Relaxed surfaces of Zr4N2O5 (Fmm2)

Miller indices refer to the conventional cell with roughly a = 14.4 Å, b = 14.4 Å, c = 10.2 Å. A slab's termination, or an adsorbate's site, needn't be the most stable one. Unless it was free, the lattice is the bulk crystal's, which may come from another functional.

A (021) slab (32 N, 80 O and 64 Zr atoms), relaxed in r2SCAN with the first 82 atoms held:
176
Lattice="14.4302 0 0 7.1368 12.5417 0 0 0 25.835" pbc="T T F"
N 14.363 6.16 10.596
N 12.458 9.437 10.596
O 12.535 3.309 10.716
O 9.076 9.258 10.716
N 10.667 0.098 10.835
O 17.959 6.464 10.769
N 5.361 9.222 10.835
O 16.448 9.565 10.837
O 14.5 12.412 10.769
N 3.772 0.001 10.907
N 1.866 3.278 10.907
Zr 12.631 7.345 11.108
Zr 7.598 4.418 11.178
Zr 9.07 1.469 11.328
Zr 5.762 7.157 11.328
Zr 16.034 7.296 11.272
Zr 14.272 10.328 11.272
Zr 18.288 10.635 11.255
Zr 12.447 1.219 11.479
Zr 14.483 4.227 11.45
Zr 7.215 10.215 11.479
Zr 10.837 10.498 11.45
Zr 5.537 0.847 11.587
Zr 2.147 1.249 11.593
Zr 3.475 4.393 11.587
Zr 10.926 4.325 11.73
Zr 9.163 7.357 11.73
O 20.092 11.684 11.841
O 14.489 1.788 12.005
O 4.04 2.35 12.041
O 8.72 11.708 12.005
O 7.254 2.401 12.114
O 5.675 5.117 12.114
O 14.252 8.288 12.135
O 10.74 2.295 12.242
O 16.12 5.424 12.223
O 7.306 8.199 12.242
O 12.687 11.328 12.223
O 9.046 5.26 12.436
O 12.626 5.588 12.425
O 11.102 8.21 12.425
N 16.543 7.662 13.399
O 18.033 10.486 13.404
N 14.841 10.589 13.399
N 12.533 1.089 13.546
N 7.145 10.354 13.546
O 9.151 0.91 13.665
O 14.575 4.065 13.718
O 5.317 7.503 13.665
O 10.741 10.658 13.718
N 5.436 0.875 13.784
O 2.093 1.217 13.786
N 3.449 4.292 13.784
N 10.984 4.195 13.856
N 9.078 7.472 13.856
Zr 14.81 8.612 14.128
Zr 19.843 11.539 14.058
Zr 14.347 1.98 14.221
Zr 3.933 2.287 14.205
Zr 8.816 11.49 14.221
Zr 16.282 5.663 14.278
Zr 12.975 11.351 14.278
Zr 7.291 1.867 14.429
Zr 10.912 2.15 14.4
Zr 5.229 5.413 14.429
Zr 7.265 8.421 14.4
Zr 12.749 5.041 14.536
Zr 9.359 5.443 14.543
Zr 10.687 8.587 14.536
Zr 18.138 8.519 14.68
Zr 16.375 11.551 14.68
O 5.737 3.336 14.79
O 8.795 3.361 14.954
O 7.271 5.982 14.954
O 11.253 6.544 14.991
O 14.466 6.595 15.064
O 12.887 9.311 15.064
O 21.464 12.482 15.085
O 12.762 2.98 15.173
O 17.952 6.489 15.191
O 8.902 9.618 15.173
O 14.519 12.393 15.191
N 7.255 2.115 7.499
N 5.426 5.26 7.499
N 14.628 2.139 7.611
N 9.093 11.656 7.611
O 3.587 2.086 7.882
N 12.529 5.058 7.853
O 9.143 5.317 7.946
N 18.143 8.336 7.909
N 10.593 8.388 7.853
N 16.218 11.646 7.909
O 10.845 2.272 7.961
O 16.404 5.119 8.008
O 7.338 8.302 7.961
O 12.562 11.726 8.008
Zr 5.445 3.167 8.212
Zr 8.882 3.153 8.346
Zr 7.133 6.16 8.346
Zr 10.98 6.385 8.32
Zr 0.353 0.205 8.359
Zr 7.264 0.225 8.447
Zr 12.887 3.014 8.391
Zr 3.788 6.202 8.447
Zr 8.993 9.71 8.391
Zr 14.425 5.993 8.594
Zr 12.343 9.573 8.594
Zr 16.544 9.621 8.635
Zr 3.632 0.078 8.685
Zr 10.607 0.226 8.712
Zr 1.864 3.118 8.685
Zr 5.442 9.107 8.712
O 12.856 7.476 8.95
O 15.834 7.598 9.109
O 14.435 10.004 9.109
O 18.433 10.719 9.108
O 12.833 0.852 9.293
O 8.889 1.283 9.323
O 14.473 4.023 9.33
O 7.062 4.107 9.256
O 5.511 7.091 9.323
O 10.655 10.589 9.33
O 7.088 10.733 9.293
O 1.716 0.998 9.563
O 5.639 1.505 9.593
O 4.097 4.157 9.593
N 9.352 3.476 10.495
O 10.801 6.281 10.489
N 7.646 6.409 10.495
O 16.258 9.455 15.437
O 19.841 9.75 15.424
O 18.287 12.423 15.424
O 3.709 2.157 16.357
N 14.945 2.273 16.35
N 9.367 11.865 16.35
N 7.173 1.984 16.523
O 16.295 5.084 16.463
N 5.272 5.253 16.523
O 12.478 11.648 16.463
O 10.78 2.333 16.667
N 12.695 5.068 16.748
O 7.359 8.215 16.667
N 10.684 8.528 16.748
O 9.415 5.475 16.824
N 18.16 8.394 16.821
N 16.277 11.632 16.821
Zr 11.253 6.544 17.022
Zr 0.472 0.274 17.143
Zr 8.795 3.046 17.104
Zr 5.463 3.177 17.113
Zr 6.997 6.137 17.104
Zr 13.17 2.983 17.16
Zr 9.106 9.971 17.16
Zr 7.296 0.04 17.288
Zr 14.558 6.106 17.259
Zr 3.643 6.322 17.288
Zr 12.507 9.633 17.259
Zr 10.775 0.223 17.416
Zr 5.523 9.255 17.416
Zr 16.55 9.624 17.475
Zr 3.784 0.153 17.595
Zr 2.005 3.213 17.595
O 13.034 7.58 17.687
O 12.914 0.97 17.779
O 7.23 10.744 17.779
O 7.266 4.225 17.945
O 15.987 7.424 17.907
O 14.359 10.223 17.907
O 18.397 10.698 18.1
O 5.422 1.16 18.245
O 9.039 1.25 18.225
O 3.69 4.139 18.245
O 5.557 7.238 18.225
O 2.028 1.179 18.332
O 14.685 4.142 18.295
O 10.863 10.715 18.295

A (100) slab (16 N, 40 O and 32 Zr atoms), relaxed in r2SCAN:
88
Lattice="8.849 0 0 -3.0252 8.3158 0 0 0 29.5082" pbc="T T F"
O -2.253 6.838 7.32
O -0.683 1.971 7.479
O 3.267 8.309 7.503
O 5.545 3.977 7.71
Zr 5.317 8.194 7.86
Zr 6.135 2.133 8.007
Zr 6.343 5.451 8.744
Zr 0.13 3.042 9.13
N -0.555 4.92 9.084
N 4.789 1.201 9.207
N 2.223 3.013 9.198
N 4.632 6.866 9.281
Zr 2.487 7.518 9.323
Zr 2.741 1.034 9.442
O 0.619 0.626 9.511
O 0.46 7.34 9.731
O 6.998 2.41 9.821
O -2.172 6.106 10.945
Zr -0.06 5.694 11.025
O 0.448 3.539 11.149
Zr 2.608 3.729 11.146
Zr 5.374 7.716 11.112
O 3.29 8.304 11.077
O 2.125 5.792 11.167
O 3.16 1.577 11.265
Zr 5.426 1.954 11.271
O 4.689 3.914 11.332
O 0.495 0.725 12.652
O 6.72 2.764 12.711
O 0.318 7.243 12.736
Zr 5.975 4.912 12.793
N 4.682 6.718 12.768
Zr 2.51 7.281 12.877
N -0.754 4.926 12.951
N 4.873 0.988 13.073
N 2.156 3.073 13.147
Zr -0.023 2.993 13.179
Zr 2.81 0.986 13.296
Zr 5.543 7.958 14.415
O 4.955 4.04 14.514
O 6.496 6.108 14.467
O 3.478 8.174 14.545
O 2.1 6.01 14.553
Zr -0.204 6.024 14.676
Zr 5.733 1.866 14.833
O 8.037 1.852 14.955
O 3.584 1.95 15.041
O 0.566 4.016 14.963
O -0.983 8.198 14.995
Zr 2.631 3.8 15.093
Zr 5.722 5.144 16.212
Zr 2.889 7.151 16.33
N -1.064 5.146 16.435
N 5.067 7.231 16.361
N 5.183 0.768 16.557
Zr -0.402 3.123 16.631
Zr 3.063 0.754 16.715
N 1.77 2.56 16.741
O 6.255 3.085 16.772
O 0.783 6.922 16.797
O 3.407 4.883 16.856
O 6.072 5.735 18.243
Zr -0.511 6.112 18.237
O -1.248 8.072 18.176
O 8.062 1.634 18.342
Zr 2.462 3.558 18.397
O 0.378 4.146 18.431
O 3.36 7.697 18.359
Zr 5.519 7.887 18.363
Zr 5.877 1.536 18.483
O 3.766 1.948 18.563
O 1.061 6.568 19.687
O 6.397 3.182 19.777
O 3.531 4.784 19.998
Zr 5.653 5.192 20.066
N 1.721 2.708 20.227
Zr -0.425 3.36 20.185
N -1.148 5.359 20.301
N 5.134 7.171 20.31
N 5.382 0.762 20.424
Zr 3.042 7.2 20.378
Zr 3.431 1.293 20.764
Zr 0.198 6.291 21.501
Zr 2.405 4.036 21.648
O -0.392 8.135 21.798
O 0.355 4.151 22.005
O 2.229 6.129 22.029
O 3.684 2.68 22.188

A (201) slab (32 N, 80 O and 64 Zr atoms), relaxed in r2SCAN with the first 80 atoms held:
176
Lattice="14.4302 0 0 7.1485 12.5351 0 0 0 25.8544" pbc="T T F"
O 17.888 8.283 10.594
O 16.057 11.436 10.594
O 14.258 2.209 10.82
O 8.982 11.291 10.82
O 20.041 11.642 10.846
O 7.312 2.139 10.939
O 5.48 5.292 10.939
O 11.108 1.962 10.991
O 7.207 8.677 10.991
Zr 16.219 9.422 11.063
Zr 0.386 0.224 11.187
Zr 11.082 6.437 11.265
Zr 19.595 9.364 11.349
Zr 17.841 12.383 11.349
Zr 12.637 3.494 11.36
Zr 9.295 9.246 11.36
Zr 7.271 0.033 11.46
Zr 16.04 3.357 11.462
Zr 3.631 6.3 11.46
Zr 10.862 12.271 11.462
Zr 9.169 2.905 11.56
Zr 5.768 3.351 11.612
Zr 7.065 6.526 11.56
Zr 14.439 6.369 11.736
Zr 12.685 9.388 11.736
N 2.119 1.231 11.836
N 7.635 4.435 12.032
O 5.323 1.034 12.075
O 3.535 4.112 12.075
O 10.826 4.465 12.13
O 9.242 7.193 12.13
N 9.084 0.865 12.17
N 5.252 7.463 12.17
N 17.815 10.349 12.186
N 14.369 4.376 12.303
N 10.92 10.314 12.303
O 16.299 7.41 12.378
O 14.512 10.488 12.378
N 12.585 7.311 12.452
O 0.042 0.024 13.402
O 11.258 0.111 13.426
O 5.674 9.725 13.426
O 12.632 2.848 13.459
O 16.126 3.094 13.545
O 8.732 9.562 13.459
O 10.676 12.476 13.545
O 9.052 2.949 13.771
O 5.681 3.3 13.797
O 7.046 6.402 13.771
O 7.277 0.335 13.942
O 3.895 6.155 13.942
O 14.53 6.332 13.89
O 12.698 9.485 13.89
Zr 1.858 1.079 14.014
Zr 7.604 4.417 14.139
Zr 18.3 10.63 14.216
Zr 9.365 0.904 14.311
Zr 5.235 1.022 14.3
Zr 3.481 4.041 14.3
Zr 5.425 7.687 14.311
Zr 10.931 3.929 14.413
Zr 14.489 4.226 14.411
Zr 8.828 7.55 14.413
Zr 10.849 10.493 14.411
Zr 16.387 7.098 14.511
Zr 14.283 10.718 14.511
Zr 12.986 7.544 14.563
Zr 12.755 1.046 14.687
Zr 7.227 10.562 14.687
N 9.337 5.424 14.787
O 12.541 5.227 15.027
O 10.753 8.305 15.027
N 14.853 8.628 14.983
N 3.455 2.007 15.138
N 16.302 5.058 15.121
O 18.044 8.658 15.082
O 16.46 11.386 15.082
N 12.47 11.655 15.121
N 10.99 1.972 15.254
N 7.157 8.569 15.254
O 10.784 4.424 7.293
O 9.185 7.176 7.293
O 5.293 1.095 7.485
O 3.573 4.056 7.485
O 9.074 1.144 7.786
O 12.662 1.092 7.811
O 7.278 4.228 7.806
O 16.069 7.061 7.813
O 5.489 7.316 7.786
O 7.222 10.458 7.811
O 14.094 10.461 7.813
O 14.441 4.372 7.897
O 10.952 10.379 7.897
O 12.772 7.419 7.976
Zr 9.128 5.302 8.053
Zr 14.633 8.5 8.34
Zr 3.928 2.281 8.415
Zr 12.358 5.219 8.381
Zr 10.655 8.15 8.381
Zr 16.438 5.024 8.465
Zr 12.507 11.79 8.465
Zr 18.014 7.981 8.559
Zr 15.856 11.694 8.559
Zr 10.869 1.923 8.722
Zr 14.179 2.375 8.678
Zr 7.055 8.489 8.722
Zr 9.088 11.14 8.678
Zr 20.209 11.739 8.721
Zr 7.355 2.251 8.776
Zr 5.598 5.274 8.776
N 16.441 9.551 8.821
N 0.391 0.227 9.05
O 3.511 0.205 9.227
O 1.918 2.949 9.227
N 12.412 3.279 9.197
N 8.997 9.157 9.197
O 19.675 9.528 9.166
O 18.023 12.371 9.166
N 7.116 0.212 9.275
N 3.709 6.077 9.275
N 10.571 6.141 9.272
N 5.385 3.128 9.446
O 9.214 3.2 9.414
O 7.344 6.418 9.414
O 12.884 5.521 10.429
O 14.393 8.361 10.363
O 11.178 8.457 10.429
O 15.95 5.368 10.458
O 12.565 11.196 10.458
O 14.577 2.195 15.324
O 9.128 11.575 15.324
N 19.789 11.495 15.361
O 7.247 4.21 16.189
O 8.7 1.135 16.264
O 5.772 1.371 16.318
O 4.05 4.334 16.318
O 5.296 6.995 16.264
O 10.756 4.116 16.475
O 8.904 7.305 16.475
O 16.277 7.142 16.638
O 14.267 10.601 16.638
O 12.795 1.094 16.749
O 13 7.552 16.709
O 7.289 10.573 16.749
O 14.503 4.695 17.023
Zr 14.911 8.662 17.008
O 11.263 10.273 17.023
Zr 9.078 5.273 17.08
Zr 16.641 5.074 17.214
Zr 12.651 11.942 17.214
Zr 3.983 2.314 17.252
Zr 12.396 5.115 17.27
Zr 10.585 8.234 17.27
Zr 10.878 2.144 17.377
Zr 18.165 8.139 17.403
Zr 7.252 8.387 17.377
Zr 16.069 11.747 17.403
Zr 14.378 2.29 17.516
Zr 9.112 11.355 17.516
Zr 20.169 11.716 17.484
Zr 7.293 2.182 17.625
Zr 5.508 5.254 17.625
N 16.582 9.633 17.735
O 3.662 0.283 17.784
O 2.06 3.041 17.784
O 10.763 0.027 17.909
O 5.356 9.336 17.909
N 10.796 6.271 17.969
N 0.368 0.214 18.09
O 9.059 3.168 18.086
N 12.568 3.193 18.141
O 7.24 6.3 18.086
N 9 9.335 18.141
N 7.233 0.145 18.273
N 5.548 3.223 18.27
N 3.71 6.212 18.273

A (011) slab (24 N, 60 O and 48 Zr atoms), relaxed in r2SCAN with the first 51 atoms held:
132
Lattice="8.849 0 0 0 14.5082 0 0 0 28.3497" pbc="T T F"
O 6.626 3.415 11.667
O 2.169 3.813 11.658
O 2.169 10.695 11.658
O 6.626 11.093 11.667
O 6.536 0 11.842
O 0.61 1.571 12.534
Zr 3.175 5.501 12.548
Zr 3.175 9.008 12.548
O 0.61 12.937 12.534
N 5.301 5.359 12.582
N 5.301 9.149 12.582
N 4.988 1.895 12.801
Zr 2.922 2.051 12.792
Zr 2.922 12.457 12.792
N 4.988 12.613 12.801
O 3.278 0 13.4
Zr 5.98 7.254 13.366
O 8.173 7.254 13.448
Zr 5.492 0 13.707
Zr 5.835 3.627 13.677
O 3.676 3.839 13.733
O 8.102 3.813 13.7
O 3.87 7.254 13.709
O 3.676 10.669 13.733
O 8.102 10.695 13.7
Zr 5.835 10.881 13.677
N 1.878 5.561 14.345
N 1.878 8.947 14.345
O 6.801 1.516 14.607
O 6.801 12.992 14.607
Zr 0.062 2.051 14.795
Zr 0.062 12.457 14.795
N 2.258 1.977 14.888
Zr 8.594 5.501 14.95
O 6.378 5.738 14.903
O 6.378 8.77 14.903
Zr 8.594 9.008 14.95
N 2.258 12.531 14.888
O 0.511 0 15.337
Zr 2.597 7.254 15.372
Zr 2.673 0 15.481
Zr 2.745 3.964 15.584
Zr 2.745 10.544 15.584
O 4.82 0 15.796
O 5.081 3.441 15.816
O 0.688 3.839 15.825
O 0.688 10.669 15.825
O 5.081 11.067 15.816
O 0.599 7.254 16
O 3.521 5.683 16.692
O 3.521 8.825 16.692
O 8.553 3.578 7.452
O 8.553 10.931 7.452
N 2.445 1.871 8.229
N 2.445 12.637 8.229
Zr 0.371 1.969 8.452
Zr 0.371 12.539 8.452
Zr 0.312 5.122 8.624
N 2.285 5.333 8.568
N 2.285 9.176 8.568
Zr 0.312 9.386 8.624
O 0.389 7.254 9.035
Zr 3.064 0 9.153
O 0.892 0 9.407
O 5.155 0 9.512
Zr 2.987 3.48 9.467
Zr 2.615 7.254 9.528
Zr 2.987 11.028 9.467
O 0.884 3.402 9.699
O 5.052 3.469 9.669
O 5.052 11.039 9.669
O 0.884 11.106 9.699
N 7.845 1.735 10.176
N 7.845 12.774 10.176
O 3.946 5.869 10.498
O 3.946 8.639 10.498
N 8.145 5.289 10.553
N 8.145 9.219 10.553
O 3.354 1.54 10.731
Zr 5.918 5.168 10.703
Zr 5.918 9.34 10.703
O 3.354 12.968 10.731
Zr 5.628 1.715 10.765
Zr 5.628 12.793 10.765
Zr 8.538 0 11.155
O 6.428 7.254 11.165
Zr 8.567 7.254 11.218
Zr 8.657 3.285 11.477
O 1.843 7.254 11.534
Zr 8.657 11.223 11.477
Zr 6.08 1.743 16.731
N 8.21 1.863 16.723
N 8.21 12.645 16.723
Zr 6.08 12.766 16.731
Zr 5.888 5.173 16.96
N 7.911 5.37 16.989
N 7.911 9.138 16.989
Zr 5.888 9.335 16.96
O 5.875 7.254 17.38
O 2.142 0 17.552
Zr 8.847 0 17.559
O 2.266 3.446 17.668
O 2.266 11.062 17.668
Zr 0.014 3.595 17.774
Zr 0.014 10.913 17.774
O 6.721 0 17.962
O 6.708 3.344 18.102
Zr 8.592 7.254 18.133
O 6.708 11.164 18.102
N 4.599 1.723 18.321
N 4.599 12.786 18.321
Zr 2.95 5.224 18.774
O 0.957 5.608 18.764
O 0.957 8.9 18.764
Zr 2.95 9.284 18.774
Zr 2.581 1.745 19.028
O 0.571 1.775 19.004
N 5.076 5.219 18.992
N 5.076 9.289 18.992
O 0.571 12.733 19.004
Zr 2.581 12.764 19.028
O 3.262 7.254 19.349
Zr 5.451 7.254 19.347
Zr 5.319 3.132 19.629
Zr 5.319 11.376 19.629
Zr 5.344 0 19.684
O 7.413 7.254 19.705
O 3.266 3.443 20.045
O 3.266 11.065 20.045
O 3.23 0 20.056
O 5.949 1.619 20.718
O 5.949 12.889 20.718
